Relaxed point defects in RhGaCl6 (C2/c)

Each is one defect in a periodic cell, named by the atoms that it adds and removes. Nearby atoms may have rearranged, and its site needn't be the most stable one. Unless it was free, the lattice is the bulk crystal's, which may come from another functional.

One Cl vacancy (Cl35Ga6Rh6, charge -1), relaxed in r2SCAN:
47
Lattice="0.0068 0 9.9349 0.0034 -10.4252 4.9675 10.6911 0 -4.9529" pbc="T T T"
Rh 9.807 -0.807 -3.857
Cl 9.843 -0.65 -1.469
Cl 9.865 -4.484 -1.28
Cl 6.385 -0.775 -1.138
Cl 0.685 -2.557 1.142
Cl 4.498 -5.942 1.156
Cl 4.679 -2.57 1.246
Cl 7.846 -2.587 1.203
Rh 6.279 -0.855 1.218
Cl 8.151 -9.578 1.331
Ga 6.249 -4.352 1.252
Cl 7.978 -5.93 1.359
Cl 6.28 -4.462 3.64
Cl 6.184 -0.767 3.576
Rh 8.079 -9.544 3.683
Cl 6.46 -7.834 3.744
Cl 9.631 -7.804 3.674
Ga 0.852 -6.159 3.783
Ga 8.034 -6.058 3.77
Cl 2.813 -0.791 3.824
Cl 9.812 -0.802 3.799
Cl 2.383 -7.913 3.896
Cl 2.615 -4.53 3.851
Cl 9.746 -4.461 3.859
Cl 7.991 -9.661 6.048
Cl 8.081 -5.993 6.134
Cl 0.91 -5.92 6.192
Ga 2.649 -4.345 6.217
Cl 1.075 -2.569 6.205
Cl 4.236 -2.597 6.218
Rh 2.657 -0.846 6.2
Cl 4.584 -9.642 6.329
Cl 4.413 -5.943 6.322
Ga 9.801 -4.308 6.272
Cl 8.184 -2.661 6.34
Cl 2.49 -0.801 8.547
Cl 2.72 -4.482 8.623
Rh 4.488 -9.565 8.69
Cl 2.893 -7.853 8.708
Cl 6.059 -7.83 8.68
Ga 4.458 -6.071 8.696
Cl 6.206 -4.486 8.799
Cl 9.931 -7.868 8.87
Cl 4.389 -9.659 11.042
Cl 1.039 -9.603 11.184
Cl 0.819 -5.977 11.327
Rh 0.765 -9.643 13.725

One Ga vacancy (Cl36Ga5Rh6, charge -3), loosely relaxed in r2SCAN:
47
Lattice="0.0068 0 9.9349 0.0034 -10.4252 4.9675 10.6911 0 -4.9529" pbc="T T T"
Rh 9.801 -0.823 -3.714
Cl 9.687 -0.761 -1.366
Cl 9.917 -4.484 -1.131
Cl 6.312 -0.792 -1.109
Cl 4.454 -5.956 1.128
Cl 4.66 -2.619 1.239
Cl 7.817 -2.594 1.215
Rh 6.23 -0.888 1.238
Cl 7.875 -6.032 1.313
Ga 6.28 -4.433 1.279
Cl 0.783 -2.384 1.291
Cl 8.085 -9.566 1.389
Ga 0.795 -5.966 3.49
Cl 6.214 -4.472 3.613
Cl 9.688 -4.484 3.634
Cl 6.15 -0.8 3.602
Rh 8.004 -9.548 3.724
Cl 9.597 -7.867 3.726
Cl 2.505 -7.845 3.749
Cl 6.419 -7.842 3.714
Cl 2.704 -4.47 3.845
Cl 2.771 -0.8 3.857
Cl 9.923 -0.762 3.874
Ga 8.122 -5.966 3.974
Cl 7.91 -9.665 6.092
Cl 0.836 -9.568 6.075
Cl 7.913 -6.061 6.147
Cl 1.039 -6.03 6.133
Ga 2.637 -4.429 6.177
Cl 1.1 -2.592 6.24
Cl 4.259 -2.618 6.218
Cl 8.133 -2.381 6.167
Rh 2.688 -0.887 6.221
Cl 4.542 -9.665 6.347
Cl 4.46 -5.957 6.33
Cl 2.715 -4.487 8.599
Cl 2.608 -0.796 8.568
Rh 4.464 -9.582 8.699
Cl 2.885 -7.861 8.71
Cl 6.038 -7.858 8.688
Cl 10.021 -7.871 8.72
Ga 4.46 -6.042 8.697
Cl 6.201 -4.485 8.789
Cl 4.385 -9.665 11.051
Cl 1.014 -9.666 11.306
Cl 1.011 -6.064 11.25
Rh 0.926 -9.551 13.674

One Rh vacancy (Cl36Ga6Rh5, charge -3), loosely relaxed in r2SCAN:
47
Lattice="0.0068 0 9.9349 0.0034 -10.4252 4.9675 10.6911 0 -4.9529" pbc="T T T"
Cl 9.891 -4.515 -1.294
Cl 9.587 -0.742 -1.173
Cl 6.268 -0.772 -1.042
Cl 4.473 -5.93 1.15
Cl 0.857 -2.763 1.192
Ga 6.259 -4.351 1.308
Cl 4.644 -2.601 1.3
Cl 7.81 -2.584 1.262
Rh 6.229 -0.853 1.291
Cl 7.927 -5.954 1.364
Cl 7.845 -9.613 1.479
Cl 9.554 -7.876 3.65
Ga 0.899 -6.117 3.619
Cl 6.154 -0.75 3.65
Cl 2.568 -7.762 3.662
Cl 6.269 -4.45 3.666
Cl 10.032 -0.744 3.68
Rh 7.952 -9.567 3.766
Cl 6.358 -7.764 3.8
Ga 8.022 -6.114 3.847
Cl 2.653 -4.453 3.796
Cl 9.724 -4.513 3.805
Cl 2.768 -0.749 3.811
Cl 1.076 -9.612 5.986
Cl 8.124 -6.057 6.148
Cl 0.995 -5.955 6.099
Cl 7.875 -9.621 6.175
Ga 2.663 -4.352 6.154
Ga 9.817 -4.078 6.223
Cl 1.111 -2.587 6.201
Cl 4.281 -2.603 6.159
Rh 2.693 -0.857 6.169
Cl 4.449 -5.931 6.312
Cl 8.081 -2.761 6.271
Cl 4.543 -9.65 6.357
Cl 2.655 -0.773 8.502
Cl 2.732 -4.461 8.578
Rh 4.466 -9.544 8.7
Cl 2.888 -7.81 8.71
Cl 6.043 -7.81 8.691
Ga 4.466 -6.034 8.699
Cl 10.064 -7.879 8.797
Cl 6.199 -4.461 8.818
Cl 4.385 -9.651 11.042
Cl 1.056 -9.624 11.226
Cl 0.803 -6.059 11.25
Rh 0.981 -9.565 13.635

One interstitial Cl atom (Cl37Ga6Rh6, charge +1), loosely relaxed in r2SCAN:
49
Lattice="0.0068 0 9.9349 0.0034 -10.4252 4.9675 10.6911 0 -4.9529" pbc="T T T"
Rh 9.668 -0.862 -3.831
Cl 9.667 -0.887 -1.465
Cl 9.813 -4.391 -1.392
Cl 6.281 -0.88 -0.997
Cl 4.45 -5.877 1.15
Ga 6.367 -4.552 1.241
Cl 2.652 -2.478 1.25
Cl 8.009 -6.124 1.305
Cl 7.817 -2.66 1.335
Cl 7.953 -9.736 1.391
Rh 6.292 -0.84 1.368
Cl 4.805 -2.549 1.76
Cl 6.289 -4.648 3.623
Rh 7.981 -9.678 3.732
Cl 9.575 -7.974 3.683
Cl 2.412 -7.809 3.728
Ga 7.983 -6.256 3.726
Cl 6.249 -0.609 3.712
Cl 6.389 -7.973 3.771
Ga 0.857 -6.034 3.751
Cl 9.679 -4.65 3.845
Cl 2.62 -4.472 3.846
Cl 9.729 -0.642 3.759
Cl 2.786 -0.669 3.886
Cl 0.635 -9.621 6.029
Cl 8.013 -9.719 6.072
Cl 0.87 -5.877 6.104
Cl 8.142 -2.674 6.137
Cl 7.947 -6.134 6.156
Ga 9.592 -4.571 6.223
Ga 2.639 -4.281 6.204
Cl 1.063 -2.506 6.197
Cl 4.216 -2.505 6.209
Rh 2.639 -0.77 6.211
Cl 4.404 -5.874 6.323
Cl 4.641 -9.599 6.403
Cl 2.493 -0.686 8.537
Cl 2.645 -4.46 8.565
Cl 2.855 -7.798 8.706
Cl 9.93 -7.753 8.696
Cl 6.04 -7.728 8.723
Ga 4.405 -6.02 8.68
Rh 4.483 -9.467 8.752
Cl 6.138 -4.364 8.864
Cl 0.476 -2.571 10.698
Cl 4.331 -9.547 11.097
Cl 0.95 -9.554 11.27
Cl 0.81 -5.901 11.271
Rh 0.8 -9.488 13.616

One interstitial Cl atom (Cl37Ga6Rh6, charge -1), relaxed in r2SCAN:
49
Lattice="0.0068 0 9.9349 0.0034 -10.4252 4.9675 10.6911 0 -4.9529" pbc="T T T"
Rh 9.856 -0.822 -3.596
Cl 9.846 -0.762 -1.257
Cl 9.852 -4.433 -1.154
Cl 6.485 -0.847 -1.041
Ga 6.471 -4.649 1.325
Cl 4.793 -2.808 1.308
Cl 7.898 -2.672 1.326
Rh 6.287 -1.011 1.298
Cl 0.727 -2.569 1.377
Cl 5.969 -6.81 1.462
Cl 8.226 -9.545 1.578
Cl 8.701 -5.699 1.649
Cl 6.064 -0.8 3.629
Cl 2.467 -7.875 3.652
Cl 2.64 -4.498 3.692
Cl 6.438 -4.488 3.736
Cl 2.638 -0.739 3.736
Ga 0.865 -6.121 3.781
Rh 8.15 -9.582 3.95
Ga 8.172 -6.044 3.91
Cl 9.729 -7.858 4.019
Cl 9.882 -0.79 3.978
Cl 9.875 -4.379 4.128
Cl 6.622 -7.87 4.205
Ga 2.72 -4.22 6.01
Cl 1.023 -2.518 6.004
Cl 4.255 -2.412 5.954
Cl 0.9 -9.672 6.089
Cl 1.1 -5.978 6.071
Rh 2.585 -0.783 6.077
Cl 4.534 -9.851 6.209
Cl 4.493 -5.782 6.236
Cl 8.017 -9.804 6.276
Cl 8.012 -5.839 6.309
Ga 9.752 -4.285 6.435
Cl 8.222 -2.483 6.424
Cl 2.756 -7.897 8.302
Cl 2.66 -4.175 8.254
Cl 5.886 -7.834 8.399
Cl 2.569 -0.764 8.44
Rh 4.358 -9.566 8.522
Ga 4.296 -6.017 8.614
Cl 9.962 -7.883 8.892
Cl 6.234 -4.6 8.896
Cl 3.45 -5.686 10.623
Cl 4.191 -9.496 10.882
Cl 0.857 -9.628 11.314
Cl 0.594 -6.063 11.429
Rh 0.879 -9.577 13.674

One interstitial Ga atom (Cl36Ga7Rh6, charge +3), loosely relaxed in r2SCAN:
49
Lattice="0.0068 0 9.9349 0.0034 -10.4252 4.9675 10.6911 0 -4.9529" pbc="T T T"
Rh 9.775 -0.771 -3.734
Cl 9.664 -0.656 -1.39
Cl 9.64 -4.303 -1.305
Cl 6.315 -0.858 -1.134
Ga 6.457 -4.225 1.248
Cl 7.952 -2.509 1.166
Rh 6.25 -0.903 1.223
Cl 8.056 -9.582 1.331
Cl 4.298 -6.122 1.319
Cl 4.716 -2.697 1.28
Cl 0.674 -2.475 1.275
Cl 7.953 -5.993 1.357
Ga 4.412 -7.95 2.46
Cl 6.368 -4.472 3.586
Cl 6.217 -0.827 3.574
Rh 7.922 -9.572 3.684
Cl 9.467 -7.785 3.694
Ga 8.281 -5.803 3.696
Cl 6.168 -7.944 3.83
Ga 0.628 -5.787 3.751
Cl 2.541 -4.469 3.82
Cl 9.932 -4.298 3.789
Cl 2.727 -7.988 3.903
Cl 2.829 -0.855 3.925
Cl 9.91 -0.665 3.854
Cl 7.86 -9.629 6.033
Cl 8.079 -5.832 6.029
Cl 0.814 -9.601 6.107
Cl 0.907 -5.954 6.078
Cl 4.434 -5.987 6.144
Ga 2.643 -4.372 6.2
Ga 9.781 -4.184 6.217
Cl 4.263 -2.677 6.247
Cl 8.187 -2.478 6.163
Cl 1.097 -2.565 6.256
Rh 2.703 -0.943 6.275
Cl 4.49 -9.789 6.387
Ga 4.454 -6.203 8.403
Cl 6.053 -7.888 8.625
Cl 2.745 -4.643 8.579
Cl 2.57 -0.889 8.626
Rh 4.511 -9.646 8.677
Cl 2.913 -7.943 8.694
Cl 10.145 -7.788 8.706
Cl 6.128 -4.623 8.878
Cl 4.579 -9.812 11.124
Cl 1.119 -9.638 11.35
Cl 0.794 -5.828 11.342
Rh 0.982 -9.588 13.698

One interstitial Ga atom (Cl36Ga7Rh6, charge +1), relaxed in r2SCAN:
49
Lattice="0.0068 0 9.9349 0.0034 -10.4252 4.9675 10.6911 0 -4.9529" pbc="T T T"
Rh 9.798 -0.841 -3.715
Cl 9.781 -0.741 -1.367
Cl 9.781 -4.419 -1.321
Cl 6.492 -0.91 -1.135
Cl 4.496 -5.953 1.158
Ga 6.236 -4.38 1.249
Cl 0.693 -2.556 1.227
Cl 4.673 -2.586 1.269
Cl 7.841 -2.599 1.291
Rh 6.281 -0.893 1.252
Cl 8.131 -9.615 1.387
Cl 8.005 -5.944 1.352
Cl 6.294 -4.49 3.636
Cl 6.144 -0.766 3.572
Ga 4.459 -9.573 3.732
Rh 8.093 -9.559 3.737
Cl 2.435 -7.838 3.703
Cl 9.624 -7.814 3.729
Ga 0.804 -5.968 3.734
Ga 8.114 -5.967 3.718
Cl 6.485 -7.837 3.752
Cl 2.625 -4.491 3.818
Cl 9.827 -4.417 3.822
Cl 2.772 -0.766 3.883
Cl 9.829 -0.741 3.871
Cl 7.975 -9.672 6.087
Cl 0.785 -9.617 6.068
Cl 0.914 -5.945 6.101
Cl 8.077 -5.91 6.093
Cl 4.559 -9.655 6.236
Ga 2.685 -4.381 6.207
Ga 9.805 -4.314 6.218
Cl 1.079 -2.601 6.163
Cl 4.244 -2.583 6.186
Cl 8.219 -2.555 6.227
Rh 2.635 -0.89 6.203
Cl 4.422 -5.955 6.299
Cl 2.719 -4.485 8.583
Cl 2.427 -0.911 8.589
Rh 4.462 -9.557 8.698
Cl 2.878 -7.84 8.736
Cl 6.047 -7.84 8.657
Cl 9.992 -7.816 8.71
Ga 4.463 -6.091 8.697
Cl 6.205 -4.484 8.808
Cl 4.364 -9.653 11.159
Cl 0.946 -9.672 11.303
Cl 0.844 -5.911 11.296
Rh 0.834 -9.56 13.654

One interstitial Rh atom (Cl36Ga6Rh7, charge +3), loosely relaxed in r2SCAN:
49
Lattice="0.0068 0 9.9349 0.0034 -10.4252 4.9675 10.6911 0 -4.9529" pbc="T T T"
Rh 9.802 -0.739 -3.718
Cl 9.702 -0.641 -1.372
Cl 9.664 -4.266 -1.295
Cl 6.228 -0.851 -1.176
Cl 4.515 -6.031 1.14
Ga 6.236 -4.437 1.218
Cl 7.816 -2.609 1.23
Rh 6.205 -0.965 1.248
Cl 4.647 -2.697 1.311
Cl 0.702 -2.444 1.276
Cl 8.097 -9.541 1.351
Cl 8.017 -5.98 1.378
Cl 6.304 -4.556 3.623
Cl 6.152 -0.789 3.555
Rh 4.464 -9.63 3.726
Rh 7.948 -9.54 3.702
Cl 2.782 -8.06 3.747
Cl 6.142 -8.059 3.71
Ga 8.265 -5.734 3.689
Cl 9.448 -7.774 3.767
Ga 0.642 -5.737 3.766
Cl 2.605 -4.564 3.834
Cl 9.937 -4.264 3.794
Cl 2.776 -0.795 3.896
Cl 9.914 -0.643 3.871
Cl 7.828 -9.681 6.046
Cl 8.097 -5.793 6.04
Cl 0.826 -9.544 6.102
Cl 0.891 -5.98 6.079
Cl 4.271 -2.705 6.142
Cl 4.391 -9.893 6.221
Ga 2.677 -4.44 6.239
Ga 9.804 -4.176 6.217
Cl 1.103 -2.606 6.219
Cl 8.214 -2.441 6.178
Rh 2.719 -0.966 6.202
Cl 4.393 -6.039 6.323
Cl 6.045 -7.874 8.623
Cl 2.705 -4.518 8.6
Cl 2.695 -0.847 8.63
Rh 4.465 -9.546 8.695
Cl 10.167 -7.78 8.67
Ga 4.457 -6.077 8.699
Cl 2.878 -7.881 8.781
Cl 6.211 -4.518 8.792
Cl 4.54 -9.897 11.184
Cl 1.104 -9.681 11.342
Cl 0.819 -5.794 11.349
Rh 0.983 -9.54 13.686

One interstitial Rh atom (Cl36Ga6Rh7, charge +1), loosely relaxed in r2SCAN:
49
Lattice="0.0068 0 9.9349 0.0034 -10.4252 4.9675 10.6911 0 -4.9529" pbc="T T T"
Rh 9.801 -0.82 -3.719
Cl 9.688 -0.721 -1.37
Cl 9.7 -4.368 -1.301
Cl 6.215 -0.82 -1.181
Cl 4.495 -5.971 1.161
Ga 6.182 -4.361 1.211
Cl 7.776 -2.603 1.235
Cl 8.094 -9.633 1.33
Cl 4.604 -2.614 1.318
Cl 0.698 -2.538 1.265
Rh 6.182 -0.886 1.251
Cl 7.963 -5.967 1.365
Cl 6.298 -4.523 3.642
Cl 6.145 -0.768 3.559
Rh 4.456 -9.646 3.73
Rh 7.948 -9.571 3.685
Cl 6.192 -8.038 3.673
Cl 9.459 -7.803 3.703
Ga 8.183 -5.827 3.679
Cl 2.727 -8.033 3.787
Ga 0.732 -5.826 3.775
Cl 2.617 -4.521 3.811
Cl 9.905 -4.367 3.803
Cl 2.775 -0.77 3.899
Cl 9.922 -0.718 3.868
Cl 7.858 -9.657 6.031
Cl 8.086 -5.887 6.044
Cl 0.825 -9.633 6.128
Cl 0.951 -5.964 6.088
Cl 4.316 -2.614 6.139
Cl 4.498 -9.672 6.216
Ga 2.735 -4.361 6.242
Ga 9.805 -4.27 6.218
Cl 1.142 -2.602 6.218
Cl 8.216 -2.537 6.187
Rh 2.736 -0.887 6.205
Cl 4.419 -5.973 6.294
Cl 6.055 -7.847 8.641
Cl 2.744 -4.481 8.594
Cl 2.703 -0.825 8.638
Rh 4.462 -9.576 8.697
Cl 10.157 -7.805 8.734
Ga 4.462 -6.143 8.695
Cl 2.87 -7.847 8.752
Cl 6.178 -4.481 8.794
Cl 4.427 -9.673 11.179
Cl 0.836 -5.886 11.345
Cl 1.07 -9.656 11.362
Rh 0.983 -9.571 13.709
